Relaxed structures from a DFT study of a Si vacancy near the interface of HfO2 on Si(001)

They can include metastable forms and reference structures, such as a clean host or a free molecule. Learned potentials proposed many of the starting structures, and made any amorphous part.

A periodic cell (H4Hf39O90Si103, charge +1, net moment 1 μB), relaxed in r2SCAN:
236
Lattice="10.8885 0 0 0 10.8885 0 -0.3885 -0.5417 31.6355" pbc="T T T"
O 1.304 9.297 0.193
O 1.174 4.107 0.302
Si 7.625 8.362 0.4
Si 0.152 10.447 0.417
Si 5.354 10.695 0.441
Si 2.401 3.048 0.554
Si 5.822 4.94 0.733
Si 10.856 5.156 0.664
Si 2.378 8.179 0.721
Si 7.431 3.136 0.773
Si 1.228 1.282 1.697
Si 9.309 9.45 1.724
Si 6.518 1.299 1.89
Si 9.29 3.996 1.948
Si 6.68 6.765 1.912
Si 3.917 9.475 1.896
Si 3.963 4.076 1.953
Si 1.124 6.705 2.004
Si 2.534 -0.02 3.202
Si 10.712 2.567 3.171
Si 10.607 8.113 3.233
Si 7.992 10.822 3.165
Si 5.194 2.624 3.321
Si 2.567 5.399 3.313
Si 8.03 5.436 3.32
Si 5.263 8.089 3.252
Si 9.342 1.27 4.58
Si 1.17 3.97 4.579
Si 6.61 4.026 4.608
Si 1.137 9.487 4.55
Si 6.636 9.458 4.588
Si 3.849 1.276 4.667
Si 3.897 6.77 4.658
Si 9.359 6.762 4.691
Si 5.254 -0.085 5.974
Si 10.683 -0.077 5.968
Si 2.5 2.645 6.011
Si 7.983 2.651 5.95
Si 5.25 5.374 5.993
Si 10.726 5.353 5.978
Si 2.495 8.133 5.957
Si 7.96 8.097 6.011
Si 6.619 1.287 7.331
Si 9.341 4.004 7.334
Si 1.179 6.737 7.34
Si 3.864 9.459 7.341
Si 1.139 1.281 7.36
Si 3.886 4.012 7.356
Si 6.612 6.709 7.376
Si 9.322 9.465 7.352
Si 2.505 -0.071 8.728
Si 7.962 -0.07 8.724
Si 5.261 2.641 8.711
Si 10.674 2.647 8.719
Si 7.978 5.324 8.744
Si 2.531 5.379 8.719
Si 5.227 8.088 8.689
Si 10.678 8.092 8.702
Si 3.888 1.294 10.074
Si 9.32 1.29 10.098
Si 6.64 3.926 10.141
Si 1.158 4.007 10.067
Si 3.909 6.728 10.071
Si 9.341 6.724 10.075
Si 1.126 9.449 10.091
Si 6.569 9.451 10.064
Si 2.52 2.645 11.434
Si 5.278 5.35 11.425
Si 10.692 5.365 11.443
Si 2.523 8.097 11.403
Si 7.904 8.064 11.425
Si 5.223 -0.082 11.46
Si 10.641 -0.051 11.495
Si 7.984 2.53 11.588
Si 1.164 1.311 12.835
Si 3.923 3.992 12.757
Si 9.349 4.019 12.84
Si 1.229 6.71 12.752
Si 6.59 6.703 12.835
Si 9.225 9.429 12.781
Si 3.841 9.453 12.794
Si 6.609 1.075 13.012
Si 10.689 8.11 14.023
Si 5.295 8.198 14.138
Si 2.531 -0.039 14.204
Si -0.116 2.741 14.208
Si 5.264 2.663 14.191
Si 2.681 5.425 14.156
Si 7.987 5.366 14.223
Si 6.9 9.96 14.674
Si 9.2 1.321 15.191
Si 1.118 9.43 15.446
Si 9.423 6.781 15.451
Si 3.921 1.329 15.575
Si 6.591 4.032 15.611
Si 1.306 4.131 15.552
Si 3.969 6.816 15.636
Si 8.086 8.536 16.268
Si 10.316 -0.228 16.502
Si 5.596 0.027 16.664
Si 7.707 2.301 16.741
Si 2.004 7.654 16.685
Si 0.332 5.914 16.768
Si 2.926 3.028 16.936
Si 5.173 5.271 17.072
O 6.835 7.978 17.077
O 9.138 9.577 17.119
O 6.662 1.123 17.29
O 4.053 4.103 17.561
O 5.032 9.925 17.843
H 8.48 2.786 17.911
O 10.582 0.478 17.965
H 2.179 8.075 18.091
O 2.398 2.405 18.342
O 0.04 5.448 18.277
O 5.838 5.866 18.445
Hf 6.005 8.052 18.969
O 7.773 8.957 19.327
Hf 9.246 10.257 19.277
Hf 1.006 1.426 19.456
O 3.949 7.923 19.535
O 1.688 10.329 19.485
Hf 3.697 10.033 19.656
O 10.575 2.86 19.764
O 8.59 6.155 19.805
O 8.093 0.908 19.853
O 4.345 1.089 19.878
O 5.989 3.045 19.991
Hf 10.127 4.875 20.001
Hf 3.945 3.194 20.189
O 10.141 8.769 20.272
Hf 6.853 4.986 20.427
O 2.492 4.579 20.481
O 5.538 9.763 20.531
O 10.502 0.397 20.748
Hf 6.251 0.939 20.735
O 8.515 3.792 20.669
O 6.539 7.167 20.699
O 4.832 5.09 20.998
O 2.096 1.98 21.059
Hf 3.365 6.646 21.113
Hf 8.404 7.868 21.143
Hf 9.225 2.018 21.376
Hf 0.881 9.593 21.446
O 0.378 5.294 21.557
O 1.547 7.664 21.555
O 2.979 10.085 21.574
O 7.676 9.879 21.837
O 7.323 1.947 22.164
O 4.066 2.898 22.216
Hf 1.694 3.83 22.289
O 4.447 7.704 22.295
O 9.167 6.37 22.384
O -0.201 2.839 22.541
O 6.913 4.977 22.468
O 5.256 0.467 22.596
Hf 3.208 0.868 22.729
Hf 5.738 9.132 22.717
O 10.228 8.76 22.836
O 3.074 5.464 22.919
Hf 0.191 6.788 22.995
O 1.116 -0.212 23.215
Hf 5.042 4.545 23.208
O 7.446 7.975 23.228
O 9.247 0.782 23.374
O 2.068 2.273 23.675
Hf 8.651 9.765 23.701
Hf 7.866 6.026 24.003
Hf 0.236 1.495 24.074
Hf 6.811 1.502 24.084
O 0.898 5.054 24.057
O 1.666 7.742 24.335
O 6.009 3.26 24.375
O 6.705 10.367 24.381
O 3.326 -0.252 24.472
O 5.756 6.002 24.502
O 5.009 8.602 24.732
O 9.957 6.666 24.822
Hf 2.647 6.003 24.948
O 3.691 4.249 25.08
O 8.569 4.43 25.205
Hf 1.682 9.583 25.265
O 0.275 2.869 25.534
O 5.154 1.342 25.576
O 8.885 9.623 25.692
O 0.744 0.406 25.774
O 8.015 1.521 25.754
Hf 10.541 4.812 25.762
O 7.68 7.054 25.829
Hf 4.807 10.278 25.879
Hf 5.704 7.266 26.087
Hf 4.398 2.996 26.401
O 1.437 5.671 26.544
O 3.69 6.843 26.487
Hf 9.437 7.779 26.566
O 0.375 8.718 26.728
Hf 7.822 3.294 26.845
O 3.079 9.498 26.774
O 5.957 4.181 26.897
O 6.255 9.206 27.035
Hf 8.036 -0.134 27.31
O 2.532 2.696 27.341
Hf 0.503 1.83 27.355
O 9.801 3.388 27.353
O 9.917 5.996 27.505
O 4.522 0.325 27.936
O 9.847 0.496 27.863
O 7.123 1.698 28.015
Hf 2.362 6.669 28.121
O 6.147 6.73 28.106
O 8.921 8.9 28.21
O 1.458 0.222 28.546
O 7.847 4.323 28.74
O 3.702 5.288 28.682
Hf -0.046 9.723 28.697
O 4.754 2.946 28.772
Hf 3.149 9.935 28.802
Hf 5.878 4.885 28.886
Hf 10.116 4.627 29.021
O 1.668 8.466 29.001
O 0.555 2.975 29.089
O 6.96 -0.452 29.189
Hf 2.532 3.616 29.161
O 1.226 5.367 29.184
O 4.405 8.444 29.236
Hf 6.387 8.472 29.175
Hf 5.664 1.161 29.277
O 7.483 7.344 30.508
O 10.228 10.218 30.53
O 4.448 -0.034 30.658
O 2.781 2.43 30.758
O 5.379 4.828 30.81
H 7.253 2.241 30.93
O 9.783 5.093 30.922
H 2.641 6.956 31.202
O 6.085 9.006 31.604

A periodic cell (H4Hf39O90Si103, charge +2), relaxed in r2SCAN:
236
Lattice="10.8885 0 0 0 10.8885 0 -0.3885 -0.5417 31.6355" pbc="T T T"
O 6.603 9.654 0.109
O 1.412 9.36 0.205
O 1.231 4.151 0.353
Si 7.695 8.42 0.431
Si 0.216 10.462 0.418
Si 2.442 3.069 0.579
Si 5.518 10.817 0.571
Si 5.902 4.948 0.745
Si 0.011 5.194 0.675
Si 2.486 8.239 0.726
Si 7.536 3.166 0.823
Si 1.275 1.308 1.732
Si 9.402 9.474 1.773
Si 6.745 6.795 1.927
Si 4.015 9.54 1.924
Si 6.66 1.369 2.033
Si 9.363 4.04 2.009
Si 4.045 4.089 1.975
Si 1.212 6.754 1.999
Si 2.606 0.012 3.225
Si 8.111 -0.036 3.244
Si 10.788 2.604 3.211
Si 2.64 5.43 3.317
Si 5.336 8.123 3.271
Si 10.702 8.142 3.265
Si 5.271 2.675 3.39
Si 8.095 5.485 3.353
Si 9.435 1.319 4.648
Si 1.244 4.01 4.602
Si 1.222 9.523 4.589
Si 6.717 9.485 4.619
Si 3.913 1.313 4.7
Si 6.683 4.086 4.663
Si 3.97 6.803 4.679
Si 9.43 6.806 4.72
Si 5.336 -0.052 5.99
Si 10.767 -0.049 6.015
Si 2.567 2.681 6.04
Si 8.059 2.705 5.999
Si 5.316 5.421 6.036
Si 10.796 5.389 6.001
Si 8.031 8.127 6.048
Si 2.575 8.161 5.991
Si 6.688 1.327 7.348
Si 1.206 1.323 7.39
Si 3.948 4.047 7.379
Si 9.401 4.079 7.385
Si 1.235 6.774 7.363
Si 6.681 6.751 7.419
Si 3.96 9.493 7.358
Si 9.383 9.502 7.383
Si 2.592 -0.043 8.726
Si 5.329 2.675 8.723
Si 10.726 2.687 8.742
Si 2.59 5.411 8.736
Si 5.312 8.126 8.736
Si 10.732 8.115 8.731
Si 8.022 -0.034 8.751
Si 8.043 5.397 8.819
Si 3.949 1.33 10.071
Si 9.375 1.326 10.116
Si 1.2 4.053 10.08
Si 3.968 6.758 10.083
Si 1.212 9.476 10.061
Si 6.64 9.503 10.117
Si 6.696 3.951 10.165
Si 9.368 6.843 10.183
Si -0.098 -0.001 11.433
Si 2.6 2.698 11.419
Si 5.35 5.396 11.437
Si 2.553 8.095 11.405
Si 5.232 -0.073 11.47
Si 10.714 5.382 11.465
Si 7.992 2.513 11.617
Si 8.008 8.264 11.596
Si 1.266 1.343 12.797
Si 3.972 4.037 12.756
Si 9.367 4 12.84
Si 1.236 6.734 12.765
Si 6.65 6.764 12.848
Si 3.847 9.452 12.798
Si 9.404 9.773 12.957
Si 6.575 1.032 13.064
Si -0.145 8.166 14.038
Si 2.556 -0.038 14.221
Si -0.132 2.64 14.172
Si 5.255 2.662 14.188
Si 2.647 5.384 14.15
Si 8.012 5.362 14.218
Si 5.234 8.125 14.154
Si 9.221 0.891 14.791
Si 6.658 9.914 14.792
Si 9.415 6.821 15.416
Si 1.245 4.081 15.539
Si 1.202 9.388 15.505
Si 3.9 1.354 15.598
Si 6.661 3.957 15.588
Si 3.969 6.716 15.636
Si 8.034 8.53 16.249
Si 7.792 2.051 16.441
Si 10.335 10.588 16.481
Si 5.521 0.003 16.673
Si 0.292 5.893 16.734
Si 2.029 7.57 16.711
Si 2.885 3.025 16.935
Si 5.208 5.189 17.079
O 6.8 7.957 17.08
O 9.124 9.539 17.102
O 6.711 1.043 17.197
H 8.825 2.418 17.446
O 4.045 4.067 17.556
O 10.542 0.481 17.909
O 4.969 9.924 17.876
H 2.171 7.948 18.131
O -0.02 5.424 18.236
O 2.364 2.4 18.341
O 5.832 5.829 18.446
Hf 5.961 8.042 18.971
Hf 9.2 10.252 19.238
O 7.72 8.965 19.321
Hf 0.96 1.41 19.433
O 3.907 7.899 19.53
O 1.634 10.307 19.463
O 10.529 2.843 19.736
Hf 3.641 10.011 19.655
O 8.045 0.893 19.828
O 8.552 6.157 19.797
O 4.295 1.067 19.884
O 5.939 3.029 19.978
Hf 10.079 4.862 19.968
Hf 3.901 3.175 20.172
O 10.09 8.763 20.237
Hf 6.804 4.975 20.413
O 2.441 4.56 20.464
O 5.479 9.736 20.534
O 8.465 3.78 20.626
O 10.452 0.384 20.721
Hf 6.208 0.911 20.724
O 6.497 7.162 20.698
O 2.042 1.959 21.043
O 4.782 5.074 20.983
Hf 3.306 6.618 21.097
Hf 8.37 7.861 21.13
Hf 9.174 2.009 21.342
Hf 0.818 9.571 21.424
O 0.319 5.273 21.532
O 1.484 7.646 21.536
O 2.911 10.075 21.571
O 7.602 9.877 21.838
O 7.276 1.941 22.135
O 4.014 2.88 22.204
Hf 1.635 3.806 22.265
O 4.385 7.68 22.28
O 9.103 6.349 22.373
O -0.258 2.815 22.521
O 6.861 4.966 22.453
O 5.214 0.456 22.588
Hf 3.17 0.863 22.705
Hf 5.68 9.102 22.697
O 10.144 8.732 22.794
O 3.018 5.436 22.903
Hf 0.127 6.76 22.974
O 1.034 -0.268 23.227
Hf 4.995 4.523 23.192
O 7.39 7.966 23.229
O 9.178 0.767 23.363
O 2.005 2.243 23.652
Hf 8.589 9.747 23.686
O 0.834 5.029 24.032
Hf 7.798 6.013 23.99
Hf 0.173 1.47 24.057
Hf 6.773 1.498 24.054
O 1.603 7.708 24.315
O 3.276 -0.265 24.446
O 6 3.26 24.351
O 6.631 10.361 24.399
O 5.686 5.988 24.488
O 4.952 8.57 24.711
O 9.893 6.65 24.807
Hf 2.592 5.965 24.918
O 3.637 4.209 25.065
O 8.507 4.415 25.179
Hf 1.62 9.569 25.197
O 5.1 1.351 25.549
O 0.205 2.843 25.515
O 7.969 1.513 25.737
Hf 10.469 4.783 25.736
O 8.827 9.602 25.675
O 0.699 0.39 25.764
O 7.608 7.017 25.842
Hf 4.798 10.272 25.818
Hf 5.63 7.244 26.084
Hf 4.328 2.973 26.41
O 1.371 5.603 26.508
O 3.618 6.791 26.485
Hf 9.376 7.757 26.544
O 0.317 8.703 26.7
O 3.055 9.43 26.697
Hf 7.746 3.297 26.819
O 5.881 4.19 26.882
O 6.193 9.195 27.019
Hf 7.984 -0.116 27.274
Hf 0.44 1.813 27.337
O 2.455 2.679 27.339
O 9.731 3.367 27.337
O 9.871 5.976 27.493
O 4.45 0.329 27.914
O 9.798 0.467 27.858
O 7.084 1.72 27.994
Hf 2.235 6.59 28.077
O 6.027 6.751 28.135
O 8.864 8.872 28.2
O 1.405 0.185 28.523
Hf 3.068 9.872 28.639
O 7.783 4.345 28.72
O 3.612 5.279 28.718
Hf -0.111 9.691 28.671
O 4.683 2.95 28.752
Hf 5.797 4.883 28.871
O 1.628 8.399 28.944
Hf 10.022 4.594 29.009
O 6.947 -0.427 29.138
O 0.475 2.934 29.094
Hf 2.453 3.585 29.164
O 1.134 5.316 29.179
Hf 6.402 8.502 29.16
Hf 5.606 1.157 29.254
O 4.459 8.667 29.404
O 7.5 7.412 30.533
O 10.237 10.176 30.54
O 2.759 2.423 30.764
O 5.408 4.81 30.822
O 4.708 0.236 30.878
O 9.774 5.061 30.942
H 7.385 2.228 31.009
H 2.741 7.012 31.206

A periodic cell (H4Hf39O90Si103, charge -4), relaxed in r2SCAN:
236
Lattice="10.8885 0 0 0 10.8885 0 -0.3885 -0.5417 31.6355" pbc="T T T"
O 1.335 9.28 0.148
O 1.224 4.108 0.236
Si 7.611 8.325 0.38
Si 0.18 10.423 0.428
Si 5.322 10.649 0.435
Si 2.429 3.024 0.553
Si 7.426 3.103 0.742
Si 5.836 4.903 0.731
Si 0.005 5.128 0.675
Si 2.394 8.163 0.727
Si 1.258 1.259 1.695
Si 9.326 9.405 1.686
Si 6.528 1.248 1.84
Si 9.32 3.947 1.92
Si 3.996 4.04 1.944
Si 6.703 6.726 1.898
Si 3.936 9.44 1.91
Si 1.153 6.68 2.007
Si 8.047 10.807 3.108
Si 2.571 -0.036 3.199
Si 10.734 2.532 3.156
Si 5.289 8.041 3.24
Si 10.622 8.082 3.215
Si 5.232 2.578 3.29
Si 2.615 5.383 3.301
Si 8.071 5.405 3.292
Si 6.695 9.434 4.544
Si 9.393 1.219 4.587
Si 1.219 3.937 4.565
Si 6.659 3.982 4.597
Si 1.173 9.455 4.552
Si 3.906 1.238 4.673
Si 3.944 6.724 4.684
Si 9.4 6.722 4.691
Si 8.047 2.601 5.948
Si 10.733 -0.103 5.987
Si 2.561 2.614 6.005
Si 5.304 5.337 6.005
Si 10.782 5.322 5.968
Si 2.553 8.097 5.964
Si 8.012 8.075 5.997
Si 5.325 10.772 5.958
Si 6.68 1.248 7.344
Si 9.412 3.952 7.322
Si 1.233 6.701 7.342
Si 3.96 9.42 7.328
Si 1.222 1.237 7.368
Si 3.953 3.965 7.371
Si 6.685 6.679 7.375
Si 9.375 9.429 7.366
Si 2.636 -0.105 8.717
Si 8.025 -0.097 8.749
Si 5.324 2.596 8.744
Si 10.746 2.601 8.722
Si 2.598 5.349 8.72
Si 8.062 5.287 8.723
Si 5.316 8.059 8.71
Si 10.738 8.051 8.709
Si 3.996 1.222 10.146
Si 9.398 1.259 10.128
Si 6.73 3.9 10.15
Si 1.231 3.97 10.084
Si 3.982 6.691 10.086
Si 9.382 6.684 10.09
Si 1.236 9.435 10.052
Si 6.648 9.424 10.124
Si -0.136 -0.138 11.444
Si -0.122 5.337 11.449
Si 5.362 5.323 11.436
Si 2.599 8.072 11.4
Si 8.046 8.063 11.45
Si 2.592 2.603 11.453
Si 5.389 -0.07 11.586
Si 8.035 2.494 11.621
Si 1.186 1.287 12.833
Si 4.05 3.905 12.778
Si 9.401 4.003 12.848
Si 1.331 6.658 12.769
Si 6.648 6.717 12.841
Si 3.897 9.444 12.81
Si 9.291 9.519 12.8
Si 6.912 0.959 13.276
Si -0.143 8.099 13.909
Si 2.743 5.321 14.134
Si 2.557 -0.04 14.212
Si 5.377 2.567 14.22
Si 8.011 5.353 14.226
Si 5.26 8.117 14.186
Si -0.142 2.671 14.254
Si 6.663 9.916 14.86
Si 8.973 1.298 15.033
Si 9.425 6.849 15.383
Si 1.059 9.466 15.404
Si 3.903 1.354 15.632
Si 1.282 4.14 15.554
Si 3.908 6.761 15.648
Si 6.592 4.038 15.65
Si 8.049 8.569 16.192
Si 10.201 -0.156 16.385
Si 1.945 7.685 16.639
Si 5.538 0.03 16.7
Si 0.289 5.957 16.697
Si 7.694 2.293 16.762
Si 2.896 3.068 16.919
Si 5.147 5.263 17.083
O 6.902 7.922 17.133
O 9.107 9.596 17.117
O 6.636 1.112 17.357
O 4.055 4.08 17.674
O 10.541 0.52 17.903
H 8.422 2.78 17.966
O 5.021 9.915 17.955
H 2.17 8.058 18.058
O -0.012 5.478 18.231
O 2.384 2.436 18.364
O 5.82 5.862 18.482
Hf 5.989 8.063 18.905
Hf 9.216 10.272 19.197
Hf 0.955 1.427 19.374
O 7.717 9.011 19.362
O 1.666 10.349 19.488
O 3.927 7.939 19.561
Hf 3.681 10.041 19.645
O 10.555 2.883 19.76
O 8.574 6.201 19.826
O 8.07 0.911 19.866
O 4.292 1.117 19.913
Hf 10.109 4.904 19.935
O 5.938 3.066 20.016
Hf 3.884 3.223 20.076
O 10.101 8.808 20.25
Hf 6.812 5.031 20.387
O 2.455 4.623 20.456
O 8.477 3.821 20.61
O 5.478 9.816 20.61
O 10.475 0.423 20.719
Hf 6.218 0.988 20.724
O 6.509 7.204 20.697
O 2.035 2.007 21.027
O 4.797 5.133 20.986
Hf 3.34 6.678 21.097
Hf 8.364 7.904 21.128
Hf 9.203 2.054 21.323
Hf 0.841 9.633 21.423
O 0.332 5.312 21.533
O 1.503 7.694 21.543
O 2.931 10.117 21.587
O 7.624 9.908 21.873
O 7.317 1.985 22.155
O 3.983 2.963 22.17
Hf 1.671 3.842 22.242
O 4.412 7.722 22.312
O 9.132 6.402 22.401
O -0.238 2.859 22.532
O 6.88 5.006 22.452
O 5.235 0.558 22.613
Hf 3.188 0.928 22.674
Hf 5.699 9.169 22.707
O 10.183 8.781 22.824
O 3.031 5.488 22.911
Hf 0.16 6.806 22.973
O 1.059 -0.198 23.222
Hf 4.998 4.573 23.163
O 7.399 7.992 23.239
O 9.208 0.799 23.394
O 2.035 2.297 23.655
Hf 8.614 9.781 23.698
Hf 7.829 6.043 23.994
Hf 0.202 1.523 24.057
Hf 6.791 1.526 24.065
O 0.865 5.083 24.051
O 5.942 3.264 24.324
O 1.646 7.771 24.32
O 3.311 -0.201 24.447
O 6.656 10.397 24.385
O 5.728 6.015 24.501
O 4.97 8.624 24.742
O 9.941 6.693 24.825
Hf 2.618 6.031 24.939
O 3.659 4.279 25.084
O 8.547 4.45 25.215
Hf 1.664 9.624 25.232
O 0.253 2.9 25.522
O 5.146 1.373 25.614
O 8.825 9.642 25.696
O 0.73 0.447 25.766
O 7.979 1.543 25.763
Hf 10.527 4.849 25.764
O 7.661 7.072 25.827
Hf 4.773 10.307 25.878
Hf 5.688 7.293 26.084
Hf 4.389 3.032 26.401
O 1.426 5.714 26.55
O 3.678 6.865 26.476
Hf 9.424 7.806 26.559
O 0.339 8.769 26.675
O 3.042 9.545 26.756
Hf 7.826 3.297 26.868
O 5.971 4.185 26.887
O 6.215 9.219 27.043
Hf 8.006 -0.133 27.33
Hf 0.492 1.855 27.343
O 2.524 2.713 27.341
O 9.806 3.42 27.355
O 9.903 6.031 27.511
O 9.824 0.531 27.854
O 4.512 0.321 27.957
O 7.119 1.698 28.048
Hf 2.417 6.71 28.144
O 6.132 6.736 28.102
O 8.924 8.932 28.205
O 1.446 0.249 28.529
O 7.852 4.331 28.746
O 3.719 5.274 28.657
Hf -0.064 9.751 28.696
O 4.76 2.945 28.758
Hf 3.125 9.961 28.821
Hf 5.885 4.891 28.899
Hf 10.142 4.659 29.031
O 1.617 8.491 28.966
O 0.556 2.995 29.081
O 4.274 8.336 29.126
O 6.929 -0.469 29.194
Hf 2.532 3.621 29.175
O 1.249 5.392 29.175
Hf 6.289 8.464 29.214
Hf 5.653 1.166 29.318
O 7.451 7.319 30.461
O 10.257 10.224 30.529
O 4.399 -0.138 30.592
O 2.796 2.396 30.728
O 5.377 4.835 30.8
H 7.255 2.199 30.885
O 9.822 5.089 30.922
H 2.654 6.953 31.191
O 6.021 8.938 31.494

A periodic cell (H4Hf39O90Si103, charge -3, net moment 1 μB), relaxed in r2SCAN:
236
Lattice="10.8885 0 0 0 10.8885 0 -0.3885 -0.5417 31.6355" pbc="T T T"
O 1.355 9.287 0.163
O 1.231 4.11 0.259
Si 7.645 8.335 0.386
Si 0.193 10.425 0.423
Si 5.367 10.669 0.444
Si 2.438 3.028 0.556
Si 5.856 4.918 0.739
Si 0.012 5.136 0.674
Si 2.415 8.167 0.729
Si 7.46 3.116 0.765
Si 1.27 1.262 1.699
Si 9.349 9.415 1.704
Si 6.558 1.267 1.873
Si 9.338 3.966 1.943
Si 6.722 6.74 1.908
Si 3.957 9.452 1.909
Si 4.008 4.047 1.95
Si 1.167 6.686 2.008
Si 8.056 10.804 3.137
Si 2.584 -0.032 3.205
Si 10.755 2.54 3.17
Si 10.646 8.09 3.228
Si 5.244 2.592 3.31
Si 2.624 5.384 3.306
Si 8.085 5.418 3.31
Si 5.308 8.059 3.252
Si 9.403 1.231 4.588
Si 1.23 3.946 4.575
Si 6.668 3.998 4.607
Si 6.705 9.439 4.568
Si 1.189 9.464 4.557
Si 3.912 1.249 4.679
Si 3.954 6.736 4.675
Si 9.415 6.736 4.7
Si 8.052 2.613 5.948
Si 10.743 -0.097 5.985
Si 2.567 2.622 6.012
Si 10.79 5.33 5.973
Si 5.313 5.351 6.005
Si 2.564 8.106 5.963
Si 8.023 8.081 6.008
Si 5.332 10.781 5.963
Si 6.686 1.261 7.346
Si 9.415 3.963 7.326
Si 1.24 6.713 7.346
Si 3.966 9.428 7.331
Si 1.225 1.249 7.374
Si 3.955 3.981 7.374
Si 6.69 6.688 7.384
Si 9.382 9.442 7.37
Si 2.636 -0.099 8.717
Si 5.326 2.61 8.739
Si 10.746 2.61 8.724
Si 8.063 5.291 8.728
Si 2.6 5.359 8.725
Si 5.32 8.07 8.712
Si 10.743 8.062 8.709
Si 8.028 -0.086 8.75
Si 3.999 1.236 10.138
Si 9.399 1.27 10.127
Si 6.728 3.904 10.149
Si 1.229 3.978 10.082
Si 3.985 6.705 10.085
Si 9.384 6.695 10.084
Si 1.236 9.443 10.05
Si 6.648 9.434 10.123
Si -0.137 -0.13 11.442
Si -0.125 5.345 11.447
Si 5.361 5.33 11.436
Si 2.597 8.082 11.4
Si 8.045 8.07 11.446
Si 2.592 2.61 11.45
Si 5.389 -0.06 11.587
Si 8.035 2.499 11.624
Si 1.183 1.297 12.831
Si 4.045 3.915 12.778
Si 9.399 4.011 12.847
Si 1.324 6.67 12.766
Si 6.645 6.726 12.84
Si 3.896 9.453 12.809
Si 9.29 9.525 12.794
Si 6.907 0.974 13.283
Si -0.149 8.105 13.907
Si 2.735 5.331 14.134
Si 2.554 -0.032 14.21
Si 5.371 2.579 14.22
Si 8.006 5.358 14.224
Si 5.257 8.126 14.184
Si -0.147 2.679 14.252
Si 6.663 9.918 14.855
Si 8.971 1.303 15.029
Si 9.42 6.853 15.38
Si 1.057 9.469 15.399
Si 3.9 1.363 15.628
Si 6.588 4.044 15.65
Si 1.275 4.145 15.551
Si 3.906 6.771 15.646
Si 8.042 8.567 16.197
Si 10.198 -0.154 16.386
Si 1.941 7.691 16.641
Si 5.531 0.032 16.698
Si 0.283 5.962 16.699
Si 7.691 2.296 16.761
Si 2.889 3.07 16.919
Si 5.141 5.268 17.083
O 6.889 7.926 17.13
O 9.103 9.597 17.11
O 6.633 1.112 17.348
O 4.046 4.088 17.664
O 10.537 0.522 17.898
O 5.011 9.918 17.948
H 8.419 2.781 17.965
H 2.163 8.067 18.059
O -0.014 5.478 18.23
O 2.381 2.433 18.361
O 5.815 5.864 18.479
Hf 5.983 8.064 18.912
Hf 9.214 10.268 19.195
Hf 0.953 1.424 19.375
O 7.716 9.007 19.358
O 1.658 10.344 19.482
O 3.919 7.933 19.556
Hf 3.672 10.035 19.641
O 10.551 2.879 19.758
O 8.568 6.197 19.819
O 8.066 0.906 19.86
O 4.287 1.109 19.912
Hf 10.103 4.899 19.933
O 5.935 3.06 20.007
Hf 3.883 3.217 20.079
O 10.1 8.801 20.241
Hf 6.808 5.025 20.384
O 2.45 4.613 20.456
O 8.472 3.816 20.607
O 5.473 9.804 20.6
O 10.47 0.417 20.717
Hf 6.215 0.978 20.718
O 6.506 7.201 20.698
O 2.032 1.999 21.027
O 4.792 5.124 20.983
Hf 3.332 6.668 21.092
Hf 8.365 7.898 21.123
Hf 9.197 2.05 21.319
Hf 0.835 9.623 21.419
O 0.326 5.302 21.531
O 1.497 7.684 21.542
O 2.922 10.111 21.583
O 7.616 9.901 21.87
O 7.309 1.979 22.146
O 3.984 2.95 22.17
Hf 1.662 3.831 22.24
O 4.402 7.713 22.306
O 6.873 5 22.447
O 9.124 6.391 22.395
O -0.243 2.847 22.532
O 5.233 0.544 22.61
Hf 3.186 0.918 22.671
Hf 5.694 9.154 22.698
O 10.169 8.768 22.811
O 3.027 5.477 22.907
Hf 0.151 6.795 22.968
O 1.049 -0.22 23.228
Hf 4.996 4.561 23.16
O 7.394 7.985 23.238
O 9.198 0.792 23.39
O 2.029 2.281 23.652
Hf 8.608 9.772 23.692
O 0.859 5.071 24.045
Hf 7.82 6.037 23.987
Hf 0.196 1.508 24.053
Hf 6.786 1.517 24.054
O 5.952 3.261 24.324
O 1.636 7.759 24.321
O 3.307 -0.217 24.445
O 6.649 10.387 24.39
O 5.715 6.006 24.498
O 4.964 8.609 24.739
O 9.931 6.681 24.82
Hf 2.613 6.017 24.927
O 3.651 4.261 25.077
O 8.538 4.439 25.203
Hf 1.663 9.613 25.226
O 0.245 2.884 25.519
O 5.136 1.368 25.598
O 8.832 9.631 25.69
O 0.726 0.431 25.767
O 7.974 1.533 25.756
Hf 10.513 4.83 25.752
O 7.65 7.057 25.827
Hf 4.783 10.298 25.864
Hf 5.676 7.279 26.081
Hf 4.375 3.018 26.397
O 1.412 5.687 26.536
O 3.663 6.846 26.479
Hf 9.414 7.792 26.553
O 0.339 8.746 26.689
O 3.052 9.526 26.754
Hf 7.808 3.293 26.85
O 5.95 4.183 26.884
O 6.222 9.215 27.036
Hf 8.004 -0.132 27.313
Hf 0.482 1.841 27.34
O 2.509 2.705 27.341
O 9.787 3.4 27.348
O 9.894 6.013 27.504
O 4.508 0.325 27.946
O 9.823 0.51 27.854
O 7.116 1.702 28.036
Hf 2.362 6.674 28.119
O 6.12 6.734 28.105
O 8.908 8.913 28.204
O 1.442 0.231 28.53
O 7.838 4.331 28.737
O 3.691 5.277 28.676
Hf -0.063 9.733 28.684
O 4.745 2.946 28.756
Hf 3.131 9.941 28.795
Hf 5.865 4.886 28.89
Hf 10.106 4.637 29.023
O 1.638 8.468 28.963
O 0.536 2.977 29.084
O 6.939 -0.456 29.185
Hf 2.512 3.611 29.172
O 1.216 5.37 29.17
O 4.349 8.408 29.196
Hf 6.345 8.469 29.199
Hf 5.647 1.164 29.298
O 7.483 7.325 30.475
O 10.26 10.202 30.526
O 4.446 -0.075 30.638
O 2.795 2.399 30.734
O 5.394 4.818 30.805
H 7.259 2.224 30.908
O 9.814 5.076 30.925
H 2.672 6.952 31.196
O 6.081 8.969 31.54
